Relaxed structures from a DFT study of the reaction SiH(NMe2)3 → SiH(NMe2)2* + NMe2* (dissociative adsorption) on bare TiN(100)

They can include metastable forms and reference structures, such as a clean host or a free molecule. Learned potentials proposed many of the starting structures, and made any amorphous part.

A slab (C6H19N55SiTi52), relaxed in r2SCAN+rVV10 with the first 52 atoms held:
133
Lattice="10.77 0 0 0 10.77 0 0 0 25" pbc="T T F"
N 0 0 6
Ti 2.071 0.414 6
N 4.142 0.828 6
Ti 6.213 1.243 6
N 8.285 1.657 6
Ti 10.356 2.071 6
N 1.657 2.485 6
Ti 3.728 2.9 6
N 5.799 3.314 6
Ti 7.87 3.728 6
N 9.941 4.142 6
Ti 1.243 4.557 6
N 3.314 4.971 6
Ti 5.385 5.385 6
N 7.456 5.799 6
Ti 9.527 6.213 6
N 0.828 6.628 6
Ti 2.9 7.042 6
N 4.971 7.456 6
Ti 7.042 7.87 6
N 9.113 8.285 6
Ti 0.414 8.699 6
N 2.485 9.113 6
Ti 4.557 9.527 6
N 6.628 9.941 6
Ti 8.699 10.356 6
Ti 0 0 8.112
N 2.071 0.414 8.112
Ti 4.142 0.828 8.112
N 6.213 1.243 8.112
Ti 8.285 1.657 8.112
N 10.356 2.071 8.112
Ti 1.657 2.485 8.112
N 3.728 2.9 8.112
Ti 5.799 3.314 8.112
N 7.87 3.728 8.112
Ti 9.941 4.142 8.112
N 1.243 4.557 8.112
Ti 3.314 4.971 8.112
N 5.385 5.385 8.112
Ti 7.456 5.799 8.112
N 9.527 6.213 8.112
Ti 0.828 6.628 8.112
N 2.9 7.042 8.112
Ti 4.971 7.456 8.112
N 7.042 7.87 8.112
Ti 9.113 8.285 8.112
N 0.414 8.699 8.112
Ti 2.485 9.113 8.112
N 4.557 9.527 8.112
Ti 6.628 9.941 8.112
N 8.699 10.356 8.112
N 0.002 0.002 10.239
Ti 2.073 0.422 10.227
N 4.141 0.833 10.237
Ti 6.207 1.258 10.236
N 8.282 1.659 10.237
Ti 10.355 2.072 10.224
N 1.661 2.488 10.236
Ti 7.849 3.727 10.232
N 9.942 4.143 10.24
Ti 1.265 4.559 10.233
N 7.453 5.797 10.24
Ti 9.529 6.214 10.223
N 0.83 6.627 10.238
Ti 2.904 7.026 10.235
N 4.971 7.451 10.241
Ti 7.042 7.866 10.221
N 9.113 8.285 10.239
Ti 0.416 8.7 10.224
N 2.488 9.112 10.24
Ti 4.558 9.528 10.223
N 6.627 9.943 10.239
Ti 8.699 10.356 10.224
Ti 3.741 2.917 10.251
N 5.797 3.313 10.252
N 3.315 4.97 10.252
Ti 5.372 5.363 10.253
Ti 4.141 0.818 12.228
Ti 8.293 1.656 12.227
Ti 1.648 2.48 12.227
Ti 9.939 4.145 12.225
Ti 7.462 5.807 12.229
Ti 0.823 6.634 12.227
Ti 4.975 7.466 12.23
Ti 9.114 8.285 12.234
Ti 2.485 9.117 12.231
Ti 6.632 9.937 12.229
Ti 0.001 10.768 12.235
Ti 5.799 3.312 12.332
Ti 3.312 4.97 12.332
N 2.07 0.413 12.399
N 6.223 1.232 12.379
N 10.355 2.073 12.4
N 3.72 2.886 12.388
N 7.88 3.732 12.375
N 1.231 4.56 12.377
N 5.389 5.393 12.39
N 9.527 6.215 12.398
N 2.898 7.053 12.376
N 7.044 7.872 12.395
N 0.415 8.7 12.396
N 4.559 9.527 12.401
N 8.701 10.355 12.394
H 5.79 1.152 14.822
H 4.162 1.831 14.838
H 2.579 2.881 14.846
N 5.742 3.248 14.807
H 1.32 4.116 14.815
N 3.268 4.889 14.813
H 7.696 2.46 14.905
H 1.779 6.38 14.902
H 7.624 4.214 15.039
H 5.713 5.892 14.961
H 3.422 6.999 15.039
C 5.171 1.953 15.23
C 2.296 3.859 15.232
C 7.126 3.289 15.333
C 2.764 6.181 15.334
Si 4.938 4.72 15.392
H 5.15 1.852 16.323
H 2.201 3.805 16.324
H 7.139 3.196 16.427
H 2.671 6.16 16.428
N 5.01 4.822 17.11
H 6.197 6.553 17.057
H 3.848 3.118 17.543
C 5.763 5.863 17.78
C 4.416 3.896 18.052
H 6.581 5.441 18.381
H 5.12 6.441 18.459
H 5.183 3.402 18.666
H 3.732 4.413 18.739

A slab (C6H19N55SiTi52), relaxed in r2SCAN+rVV10 with the first 52 atoms held:
133
Lattice="10.77 0 0 0 10.77 0 0 0 25" pbc="T T F"
N 0 0 6
Ti 2.071 0.414 6
N 4.142 0.828 6
Ti 6.213 1.243 6
N 8.285 1.657 6
Ti 10.356 2.071 6
N 1.657 2.485 6
Ti 3.728 2.9 6
N 5.799 3.314 6
Ti 7.87 3.728 6
N 9.941 4.142 6
Ti 1.243 4.557 6
N 3.314 4.971 6
Ti 5.385 5.385 6
N 7.456 5.799 6
Ti 9.527 6.213 6
N 0.828 6.628 6
Ti 2.9 7.042 6
N 4.971 7.456 6
Ti 7.042 7.87 6
N 9.113 8.285 6
Ti 0.414 8.699 6
N 2.485 9.113 6
Ti 4.557 9.527 6
N 6.628 9.941 6
Ti 8.699 10.356 6
Ti 0 0 8.112
N 2.071 0.414 8.112
Ti 4.142 0.828 8.112
N 6.213 1.243 8.112
Ti 8.285 1.657 8.112
N 10.356 2.071 8.112
Ti 1.657 2.485 8.112
N 3.728 2.9 8.112
Ti 5.799 3.314 8.112
N 7.87 3.728 8.112
Ti 9.941 4.142 8.112
N 1.243 4.557 8.112
Ti 3.314 4.971 8.112
N 5.385 5.385 8.112
Ti 7.456 5.799 8.112
N 9.527 6.213 8.112
Ti 0.828 6.628 8.112
N 2.9 7.042 8.112
Ti 4.971 7.456 8.112
N 7.042 7.87 8.112
Ti 9.113 8.285 8.112
N 0.414 8.699 8.112
Ti 2.485 9.113 8.112
N 4.557 9.527 8.112
Ti 6.628 9.941 8.112
N 8.699 10.356 8.112
N 10.768 0.001 10.239
Ti 2.069 0.416 10.224
N 4.143 0.83 10.237
Ti 6.211 1.263 10.232
N 8.283 1.661 10.235
Ti 10.35 2.072 10.227
N 1.659 2.488 10.241
Ti 3.745 2.905 10.236
N 9.938 4.141 10.239
Ti 1.244 4.557 10.223
N 3.319 4.971 10.241
Ti 9.511 6.208 10.236
N 0.826 6.627 10.24
Ti 2.904 7.041 10.221
N 4.973 7.452 10.239
Ti 7.044 7.85 10.231
N 9.113 8.283 10.238
Ti 0.416 8.699 10.224
N 2.486 9.114 10.238
Ti 4.557 9.53 10.223
N 6.627 9.941 10.239
Ti 8.697 10.356 10.224
N 5.8 3.314 10.25
Ti 7.852 3.741 10.25
Ti 5.406 5.37 10.252
N 7.457 5.797 10.254
Ti 0.002 0.001 12.235
Ti 4.136 0.823 12.227
Ti 8.291 1.649 12.227
Ti 1.654 2.485 12.232
Ti 9.951 4.143 12.229
Ti 3.307 4.975 12.231
Ti 0.834 6.631 12.23
Ti 4.962 7.464 12.227
Ti 9.116 8.293 12.227
Ti 2.484 9.113 12.234
Ti 6.626 9.939 12.224
Ti 5.801 3.307 12.331
Ti 7.452 5.801 12.333
N 2.07 0.415 12.396
N 6.21 1.229 12.375
N 10.358 2.071 12.4
N 3.717 2.898 12.379
N 7.885 3.721 12.387
N 1.243 4.559 12.4
N 5.378 5.39 12.388
N 9.537 6.222 12.383
N 2.898 7.044 12.394
N 7.038 7.88 12.372
N 0.415 8.701 12.394
N 4.555 9.527 12.398
N 8.698 10.354 12.4
H 6.773 1.321 14.798
H 7.945 2.642 14.777
N 5.908 3.23 14.785
N 7.454 5.766 14.836
H 9.545 5.905 14.848
H 4.503 1.663 14.891
H 8.941 4.251 14.933
H 4.807 5.628 14.95
H 8.126 7.766 14.911
H 3.795 3.272 15.026
H 6.381 7.593 15.038
C 6.994 2.315 15.194
C 4.649 2.66 15.318
C 8.771 5.269 15.282
C 7.331 7.153 15.343
Si 6.006 4.899 15.388
H 7.082 2.241 16.285
H 4.683 2.567 16.411
H 8.87 5.3 16.374
H 7.412 7.184 16.438
H 4.028 5.937 17.04
N 5.88 4.949 17.106
H 7.684 3.958 17.556
C 4.695 5.468 17.763
C 6.796 4.346 18.052
H 4.137 4.671 18.276
H 4.963 6.222 18.515
H 6.325 3.513 18.595
H 7.126 5.078 18.803

A slab (C6H19N55SiTi52), relaxed in r2SCAN+rVV10 with the first 52 atoms held:
133
Lattice="10.77 0 0 0 10.77 0 0 0 25" pbc="T T F"
N 0 0 6
Ti 2.071 0.414 6
N 4.142 0.828 6
Ti 6.213 1.243 6
N 8.285 1.657 6
Ti 10.356 2.071 6
N 1.657 2.485 6
Ti 3.728 2.9 6
N 5.799 3.314 6
Ti 7.87 3.728 6
N 9.941 4.142 6
Ti 1.243 4.557 6
N 3.314 4.971 6
Ti 5.385 5.385 6
N 7.456 5.799 6
Ti 9.527 6.213 6
N 0.828 6.628 6
Ti 2.9 7.042 6
N 4.971 7.456 6
Ti 7.042 7.87 6
N 9.113 8.285 6
Ti 0.414 8.699 6
N 2.485 9.113 6
Ti 4.557 9.527 6
N 6.628 9.941 6
Ti 8.699 10.356 6
Ti 0 0 8.112
N 2.071 0.414 8.112
Ti 4.142 0.828 8.112
N 6.213 1.243 8.112
Ti 8.285 1.657 8.112
N 10.356 2.071 8.112
Ti 1.657 2.485 8.112
N 3.728 2.9 8.112
Ti 5.799 3.314 8.112
N 7.87 3.728 8.112
Ti 9.941 4.142 8.112
N 1.243 4.557 8.112
Ti 3.314 4.971 8.112
N 5.385 5.385 8.112
Ti 7.456 5.799 8.112
N 9.527 6.213 8.112
Ti 0.828 6.628 8.112
N 2.9 7.042 8.112
Ti 4.971 7.456 8.112
N 7.042 7.87 8.112
Ti 9.113 8.285 8.112
N 0.414 8.699 8.112
Ti 2.485 9.113 8.112
N 4.557 9.527 8.112
Ti 6.628 9.941 8.112
N 8.699 10.356 8.112
N 0 0 10.241
Ti 2.077 0.419 10.228
N 4.142 0.833 10.231
Ti 6.203 1.258 10.248
N 8.281 1.657 10.243
Ti 10.353 2.072 10.224
N 1.66 2.487 10.241
Ti 7.854 3.726 10.235
N 9.941 4.141 10.242
Ti 1.255 4.557 10.231
N 3.316 4.969 10.237
Ti 5.38 5.366 10.235
N 7.455 5.798 10.232
Ti 9.53 6.212 10.227
N 0.83 6.626 10.242
Ti 2.901 7.032 10.232
N 4.97 7.454 10.239
Ti 7.042 7.866 10.226
N 9.112 8.284 10.24
Ti 0.413 8.697 10.225
N 2.486 9.111 10.239
Ti 4.555 9.536 10.226
N 6.625 9.944 10.242
Ti 8.694 10.355 10.223
Ti 3.745 2.906 10.252
N 5.8 3.314 10.252
Ti 4.136 0.822 12.241
Ti 8.29 1.652 12.237
Ti 1.647 2.486 12.232
Ti 9.945 4.142 12.232
Ti 7.462 5.809 12.226
Ti 0.827 6.625 12.239
Ti 4.967 7.466 12.226
Ti 9.114 8.285 12.235
Ti 2.481 9.105 12.23
Ti 6.63 9.936 12.235
Ti 10.767 10.767 12.233
Ti 5.812 3.326 12.331
Ti 3.314 4.967 12.268
N 5.388 5.4 12.346
N 2.06 0.41 12.378
N 6.22 1.236 12.404
N 10.355 2.069 12.4
N 3.724 2.891 12.385
N 7.883 3.73 12.382
N 1.236 4.553 12.395
N 9.529 6.214 12.397
N 2.898 7.047 12.399
N 7.041 7.872 12.398
N 0.413 8.698 12.393
N 4.553 9.525 12.396
N 8.7 10.353 12.394
H 3.522 4.763 14.393
H 4.733 1.076 14.474
H 3.046 0.495 14.583
H 7.51 4.929 14.633
H 5.93 5.755 14.724
N 5.86 3.627 14.805
C 3.86 0.988 15.13
H 7.724 2.725 15.109
C 6.519 4.921 15.106
H 6.383 1.588 15.156
Si 4.167 3.8 15.339
C 6.691 2.587 15.446
H 1.368 1.863 15.559
N 3.44 2.285 15.612
H 3.546 6.5 15.786
H 4.157 0.322 15.952
H 6.663 5.052 16.186
C 2.136 2.227 16.256
H 6.68 2.67 16.541
H 1.841 3.214 16.612
N 3.983 4.708 16.781
C 3.795 6.143 16.788
H 2.155 1.544 17.116
H 4.697 6.676 17.125
H 2.974 6.423 17.46
H 4.36 3.075 18.035
C 4.261 4.16 18.092
H 5.188 4.569 18.521
H 3.447 4.39 18.793

A slab (C6H19N55SiTi52), relaxed in r2SCAN+rVV10 with the first 52 atoms held:
133
Lattice="10.77 0 0 0 10.77 0 0 0 25" pbc="T T F"
N 0 0 6
Ti 2.071 0.414 6
N 4.142 0.828 6
Ti 6.214 1.243 6
N 8.285 1.657 6
Ti 10.356 2.071 6
N 1.657 2.485 6
Ti 3.728 2.9 6
N 5.799 3.314 6
Ti 7.87 3.728 6
N 9.942 4.142 6
Ti 1.243 4.557 6
N 3.314 4.971 6
Ti 5.385 5.385 6
N 7.456 5.799 6
Ti 9.527 6.214 6
N 0.828 6.628 6
Ti 2.9 7.042 6
N 4.971 7.456 6
Ti 7.042 7.87 6
N 9.113 8.285 6
Ti 0.414 8.699 6
N 2.485 9.113 6
Ti 4.557 9.527 6
N 6.628 9.942 6
Ti 8.699 10.356 6
Ti 0 0 8.112
N 2.071 0.414 8.112
Ti 4.142 0.828 8.112
N 6.214 1.243 8.112
Ti 8.285 1.657 8.112
N 10.356 2.071 8.112
Ti 1.657 2.485 8.112
N 3.728 2.9 8.112
Ti 5.799 3.314 8.112
N 7.87 3.728 8.112
Ti 9.942 4.142 8.112
N 1.243 4.557 8.112
Ti 3.314 4.971 8.112
N 5.385 5.385 8.112
Ti 7.456 5.799 8.112
N 9.527 6.214 8.112
Ti 0.828 6.628 8.112
N 2.9 7.042 8.112
Ti 4.971 7.456 8.112
N 7.042 7.87 8.112
Ti 9.113 8.285 8.112
N 0.414 8.699 8.112
Ti 2.485 9.113 8.112
N 4.557 9.527 8.112
Ti 6.628 9.942 8.112
N 8.699 10.356 8.112
N 0.001 0.001 10.239
Ti 2.073 0.421 10.227
N 4.141 0.832 10.237
Ti 6.208 1.258 10.236
N 8.283 1.659 10.237
Ti 10.355 2.072 10.224
N 1.661 2.488 10.236
Ti 7.849 3.726 10.232
N 9.941 4.143 10.239
Ti 1.265 4.559 10.233
N 7.453 5.797 10.24
Ti 9.529 6.213 10.222
N 0.83 6.627 10.237
Ti 2.905 7.026 10.234
N 4.971 7.451 10.24
Ti 7.042 7.866 10.22
N 9.113 8.285 10.238
Ti 0.416 8.7 10.223
N 2.488 9.112 10.24
Ti 4.558 9.528 10.223
N 6.628 9.943 10.239
Ti 8.699 10.356 10.224
Ti 3.74 2.917 10.251
N 5.797 3.312 10.252
N 3.316 4.97 10.252
Ti 5.371 5.363 10.253
Ti 4.141 0.817 12.227
Ti 8.294 1.657 12.227
Ti 1.648 2.48 12.227
Ti 9.939 4.146 12.225
Ti 7.462 5.806 12.229
Ti 0.823 6.635 12.226
Ti 4.975 7.466 12.229
Ti 9.113 8.284 12.234
Ti 2.485 9.117 12.231
Ti 6.633 9.937 12.229
Ti 0.001 10.766 12.235
Ti 5.799 3.31 12.332
Ti 3.312 4.972 12.332
N 2.069 0.412 12.399
N 6.223 1.231 12.378
N 10.355 2.073 12.4
N 3.72 2.886 12.387
N 7.88 3.731 12.376
N 1.231 4.559 12.378
N 5.389 5.393 12.389
N 9.527 6.215 12.397
N 2.898 7.053 12.375
N 7.045 7.872 12.395
N 0.415 8.7 12.396
N 4.559 9.527 12.401
N 8.702 10.355 12.394
H 5.758 1.136 14.82
H 4.138 1.837 14.822
N 5.737 3.231 14.803
H 1.324 4.157 14.823
N 3.282 4.902 14.817
H 7.677 2.412 14.901
H 2.565 2.903 14.859
H 1.818 6.417 14.907
H 7.633 4.168 15.037
H 5.743 5.874 14.957
H 3.471 7.01 15.038
C 5.145 1.945 15.223
C 2.296 3.888 15.241
C 7.121 3.251 15.33
C 2.801 6.202 15.337
Si 4.952 4.713 15.391
H 5.115 1.844 16.315
H 2.202 3.84 16.333
H 7.133 3.155 16.424
H 2.711 6.185 16.431
N 5.03 4.814 17.108
H 6.26 6.515 17.051
H 3.839 3.133 17.545
C 5.8 5.844 17.776
C 4.411 3.908 18.053
H 6.6 5.408 18.391
H 5.165 6.446 18.441
H 5.163 3.41 18.682
H 3.725 4.443 18.726

A slab (C6H19N55SiTi52), relaxed in r2SCAN+rVV10 with the first 52 atoms held:
133
Lattice="10.77 0 0 0 10.77 0 0 0 25" pbc="T T F"
N 0 0 6
Ti 2.071 0.414 6
N 4.142 0.828 6
Ti 6.213 1.243 6
N 8.285 1.657 6
Ti 10.356 2.071 6
N 1.657 2.485 6
Ti 3.728 2.9 6
N 5.799 3.314 6
Ti 7.87 3.728 6
N 9.941 4.142 6
Ti 1.243 4.557 6
N 3.314 4.971 6
Ti 5.385 5.385 6
N 7.456 5.799 6
Ti 9.527 6.213 6
N 0.828 6.628 6
Ti 2.9 7.042 6
N 4.971 7.456 6
Ti 7.042 7.87 6
N 9.113 8.285 6
Ti 0.414 8.699 6
N 2.485 9.113 6
Ti 4.557 9.527 6
N 6.628 9.941 6
Ti 8.699 10.356 6
Ti 0 0 8.112
N 2.071 0.414 8.112
Ti 4.142 0.828 8.112
N 6.213 1.243 8.112
Ti 8.285 1.657 8.112
N 10.356 2.071 8.112
Ti 1.657 2.485 8.112
N 3.728 2.9 8.112
Ti 5.799 3.314 8.112
N 7.87 3.728 8.112
Ti 9.941 4.142 8.112
N 1.243 4.557 8.112
Ti 3.314 4.971 8.112
N 5.385 5.385 8.112
Ti 7.456 5.799 8.112
N 9.527 6.213 8.112
Ti 0.828 6.628 8.112
N 2.9 7.042 8.112
Ti 4.971 7.456 8.112
N 7.042 7.87 8.112
Ti 9.113 8.285 8.112
N 0.414 8.699 8.112
Ti 2.485 9.113 8.112
N 4.557 9.527 8.112
Ti 6.628 9.941 8.112
N 8.699 10.356 8.112
N 0.003 0.001 10.232
Ti 2.072 0.426 10.214
N 4.141 0.833 10.232
Ti 6.206 1.272 10.207
N 8.284 1.66 10.232
Ti 10.354 2.071 10.216
N 1.665 2.49 10.239
Ti 7.827 3.726 10.238
N 9.941 4.141 10.238
Ti 1.271 4.56 10.242
Ti 5.378 5.373 10.226
Ti 9.516 6.207 10.226
N 0.828 6.628 10.234
Ti 2.927 7.025 10.239
N 4.973 7.448 10.223
Ti 7.023 7.849 10.239
N 9.109 8.282 10.235
Ti 0.416 8.7 10.21
N 2.487 9.113 10.232
Ti 4.562 9.514 10.231
N 6.628 9.946 10.232
Ti 8.702 10.358 10.214
Ti 3.758 2.932 10.255
N 5.795 3.321 10.287
N 3.321 4.974 10.254
N 7.449 5.792 10.253
Ti 4.128 0.796 12.226
Ti 8.321 1.65 12.228
Ti 1.648 2.46 12.231
Ti 9.97 4.132 12.226
Ti 0.796 6.647 12.224
Ti 9.113 8.301 12.226
Ti 2.461 9.125 12.216
Ti 6.647 9.958 12.216
Ti 0.002 10.768 12.227
N 6.233 1.204 12.309
Ti 3.189 4.965 12.329
Ti 7.553 5.798 12.251
N 2.881 7.059 12.33
Ti 4.962 7.582 12.264
N 2.063 0.414 12.387
N 10.361 2.064 12.388
N 3.726 2.888 12.389
N 7.883 3.722 12.356
N 1.227 4.555 12.413
N 9.524 6.214 12.407
N 7.054 7.875 12.386
N 0.411 8.704 12.389
N 4.55 9.546 12.396
N 8.709 10.354 12.383
Ti 5.82 3.169 12.506
N 5.415 5.384 12.716
H 4.835 7.342 14.241
Si 5.044 5.818 14.338
N 5.957 2.793 14.542
H 4.296 1.475 14.615
H 7.927 1.985 14.69
N 3.382 5.292 14.69
H 5.878 0.688 14.819
H 2.717 7.303 14.81
H 7.793 3.746 14.935
H 7.153 7.496 14.901
C 5.301 1.607 15.043
H 3.683 3.239 14.991
C 7.28 2.801 15.112
H 1.997 3.783 15.124
H 1.47 6.069 15.086
C 2.519 6.336 15.266
C 3.041 4.027 15.352
N 6.15 5.798 15.642
C 7.101 6.886 15.805
H 8.106 6.491 16.004
H 5.169 1.636 16.139
H 7.262 2.602 16.195
H 3.136 4.108 16.443
H 2.664 6.409 16.352
H 6.824 7.54 16.644
H 5.405 4.121 16.651
C 5.976 5.025 16.855
H 6.95 4.719 17.251
H 5.469 5.608 17.638

A slab (C6H19N55SiTi52), relaxed in r2SCAN+rVV10 with the first 52 atoms held:
133
Lattice="10.77 0 0 0 10.77 0 0 0 25" pbc="T T F"
N 0 0 6
Ti 2.071 0.414 6
N 4.142 0.828 6
Ti 6.213 1.243 6
N 8.285 1.657 6
Ti 10.356 2.071 6
N 1.657 2.485 6
Ti 3.728 2.9 6
N 5.799 3.314 6
Ti 7.87 3.728 6
N 9.941 4.142 6
Ti 1.243 4.557 6
N 3.314 4.971 6
Ti 5.385 5.385 6
N 7.456 5.799 6
Ti 9.527 6.213 6
N 0.828 6.628 6
Ti 2.9 7.042 6
N 4.971 7.456 6
Ti 7.042 7.87 6
N 9.113 8.285 6
Ti 0.414 8.699 6
N 2.485 9.113 6
Ti 4.557 9.527 6
N 6.628 9.941 6
Ti 8.699 10.356 6
Ti 0 0 8.112
N 2.071 0.414 8.112
Ti 4.142 0.828 8.112
N 6.213 1.243 8.112
Ti 8.285 1.657 8.112
N 10.356 2.071 8.112
Ti 1.657 2.485 8.112
N 3.728 2.9 8.112
Ti 5.799 3.314 8.112
N 7.87 3.728 8.112
Ti 9.941 4.142 8.112
N 1.243 4.557 8.112
Ti 3.314 4.971 8.112
N 5.385 5.385 8.112
Ti 7.456 5.799 8.112
N 9.527 6.213 8.112
Ti 0.828 6.628 8.112
N 2.9 7.042 8.112
Ti 4.971 7.456 8.112
N 7.042 7.87 8.112
Ti 9.113 8.285 8.112
N 0.414 8.699 8.112
Ti 2.485 9.113 8.112
N 4.557 9.527 8.112
Ti 6.628 9.941 8.112
N 8.699 10.356 8.112
N 0 0.001 10.232
Ti 2.072 0.416 10.218
N 4.144 0.829 10.238
Ti 6.209 1.276 10.211
N 8.283 1.659 10.233
Ti 10.35 2.069 10.217
N 1.665 2.485 10.237
Ti 3.763 2.92 10.243
Ti 7.827 3.725 10.239
N 9.935 4.14 10.237
Ti 1.256 4.556 10.227
N 3.322 4.974 10.249
Ti 5.384 5.38 10.176
Ti 9.511 6.208 10.228
N 0.829 6.627 10.235
Ti 2.931 7.04 10.246
N 4.974 7.445 10.247
Ti 7.016 7.847 10.233
N 9.107 8.282 10.233
Ti 0.418 8.702 10.212
N 2.487 9.112 10.234
Ti 4.56 9.509 10.234
N 6.626 9.948 10.231
Ti 8.7 10.358 10.216
N 5.794 3.326 10.283
N 7.447 5.793 10.254
Ti -0.001 -0.001 12.228
Ti 4.131 0.803 12.235
Ti 8.311 1.645 12.234
Ti 1.646 2.462 12.225
Ti 9.964 4.131 12.225
Ti 0.799 6.641 12.222
Ti 9.115 8.301 12.22
Ti 2.46 9.118 12.227
Ti 6.648 9.959 12.214
N 6.227 1.211 12.321
Ti 3.217 4.947 12.252
Ti 7.551 5.805 12.263
Ti 4.969 7.585 12.335
N 2.064 0.413 12.389
N 10.359 2.066 12.389
N 3.722 2.893 12.379
N 7.877 3.732 12.361
N 1.238 4.552 12.39
N 9.521 6.213 12.402
N 2.88 7.046 12.375
N 7.056 7.872 12.353
N 0.411 8.702 12.386
N 4.552 9.548 12.392
N 8.708 10.352 12.384
Ti 5.831 3.198 12.504
N 5.321 5.39 12.813
N 6.016 2.894 14.521
H 2.491 5.328 14.515
Si 5.384 5.696 14.513
N 5.122 7.507 14.608
H 5.103 0.979 14.696
H 7.699 1.583 14.666
H 8.044 3.331 14.822
H 3.015 7.492 14.814
H 7.189 7.918 14.825
H 4.014 2.383 14.88
H 6.122 9.326 14.993
C 5.021 2.022 15.093
C 7.307 2.563 15.056
H 6.77 5.557 15.053
H 3.797 9.048 15.131
C 6.231 8.255 15.214
C 3.887 7.963 15.262
C 2.832 4.94 15.482
H 2.478 3.9 15.558
N 4.259 5.035 15.633
H 7.279 2.431 16.15
H 5.131 1.923 16.182
H 2.297 5.527 16.245
H 3.897 7.746 16.338
H 6.23 8.143 16.307
H 5.793 4.577 16.986
C 4.706 4.659 16.958
H 4.289 3.687 17.248
H 4.392 5.391 17.717

A slab (C6H19N55SiTi52), relaxed in r2SCAN+rVV10 with the first 52 atoms held:
133
Lattice="10.77 0 0 0 10.77 0 0 0 25" pbc="T T F"
N 0 0 6
Ti 2.071 0.414 6
N 4.142 0.828 6
Ti 6.213 1.243 6
N 8.285 1.657 6
Ti 10.356 2.071 6
N 1.657 2.485 6
Ti 3.728 2.9 6
N 5.799 3.314 6
Ti 7.87 3.728 6
N 9.941 4.142 6
Ti 1.243 4.557 6
N 3.314 4.971 6
Ti 5.385 5.385 6
N 7.456 5.799 6
Ti 9.527 6.213 6
N 0.828 6.628 6
Ti 2.9 7.042 6
N 4.971 7.456 6
Ti 7.042 7.87 6
N 9.113 8.285 6
Ti 0.414 8.699 6
N 2.485 9.113 6
Ti 4.557 9.527 6
N 6.628 9.941 6
Ti 8.699 10.356 6
Ti 0 0 8.112
N 2.071 0.414 8.112
Ti 4.142 0.828 8.112
N 6.213 1.243 8.112
Ti 8.285 1.657 8.112
N 10.356 2.071 8.112
Ti 1.657 2.485 8.112
N 3.728 2.9 8.112
Ti 5.799 3.314 8.112
N 7.87 3.728 8.112
Ti 9.941 4.142 8.112
N 1.243 4.557 8.112
Ti 3.314 4.971 8.112
N 5.385 5.385 8.112
Ti 7.456 5.799 8.112
N 9.527 6.213 8.112
Ti 0.828 6.628 8.112
N 2.9 7.042 8.112
Ti 4.971 7.456 8.112
N 7.042 7.87 8.112
Ti 9.113 8.285 8.112
N 0.414 8.699 8.112
Ti 2.485 9.113 8.112
N 4.557 9.527 8.112
Ti 6.628 9.941 8.112
N 8.699 10.356 8.112
N 10.768 0.003 10.241
Ti 2.063 0.447 10.229
N 4.14 0.831 10.239
Ti 6.208 1.25 10.227
N 8.29 1.663 10.247
Ti 10.38 2.092 10.226
Ti 3.693 2.898 10.22
N 5.798 3.315 10.241
Ti 7.896 3.749 10.234
N 9.941 4.143 10.24
Ti 1.226 4.522 10.233
N 3.314 4.969 10.241
Ti 5.41 5.386 10.233
Ti 9.517 6.188 10.242
N 0.827 6.617 10.249
Ti 2.898 7.034 10.229
N 4.972 7.454 10.241
Ti 7.048 7.85 10.237
N 9.117 8.281 10.241
Ti 0.417 8.697 10.228
N 2.484 9.119 10.242
Ti 4.555 9.527 10.228
N 6.628 9.939 10.24
Ti 8.697 10.36 10.222
N 1.655 2.486 10.265
N 7.461 5.798 10.253
Ti -0.001 0.001 12.231
Ti 4.147 0.831 12.231
Ti 8.272 1.644 12.235
Ti 5.807 3.317 12.226
Ti 3.313 4.968 12.23
Ti 0.832 6.642 12.241
Ti 4.969 7.457 12.236
Ti 9.116 8.297 12.232
Ti 2.488 9.103 12.233
Ti 6.627 9.944 12.233
N 3.746 2.906 12.341
N 7.855 3.71 12.335
N 9.534 6.242 12.339
N 2.075 0.406 12.358
N 6.211 1.243 12.395
N 10.347 2.053 12.365
Ti 9.945 4.121 12.368
N 1.251 4.56 12.36
N 5.38 5.384 12.375
Ti 7.459 5.802 12.374
N 2.901 7.042 12.394
N 7.04 7.879 12.378
N 0.418 8.701 12.393
N 4.555 9.528 12.391
N 8.697 10.355 12.392
Ti 1.662 2.482 12.588
N 1.774 2.478 14.529
N 7.689 5.608 14.64
H 6.829 3.679 14.735
H 2.392 4.475 14.703
Si 9.427 4.852 14.816
H 0.862 0.619 14.883
H 5.681 5.023 14.978
H 8.255 7.614 14.991
H 9.332 2.066 15.133
C 6.695 4.668 15.186
H 6.525 7.295 15.183
C 2.411 3.536 15.27
H 10.137 6.083 15.332
C 1.562 1.317 15.354
C 7.528 6.885 15.351
H 2.496 0.758 15.546
H 3.463 3.304 15.516
C 9.098 2.431 16.139
H 1.883 3.733 16.215
N 9.418 3.838 16.233
H 1.144 1.597 16.33
H 6.81 4.547 16.27
H 8.038 2.214 16.354
H 7.676 6.761 16.432
H 9.695 1.848 16.851
C 9.358 4.336 17.59
H 9.658 5.384 17.619
H 8.349 4.258 18.029
H 10.034 3.768 18.244
